Relaxed crystal structures

Ag2ZnSiTe4 (I-4), relaxed in r2SCAN+rVV10:
{"group": "I-4", "cell": {"a": 6.303, "c": 11.816}, "sites": [["Ag", "2a", 0, 0, 0], ["Ag", "2c", 0, 0.5, 0.25], ["Zn", "2b", 0, 0, 0.5], ["Si", "2d", 0, 0.5, 0.75], ["Te", "8g", 0.2243, 0.2593, 0.6269]]}
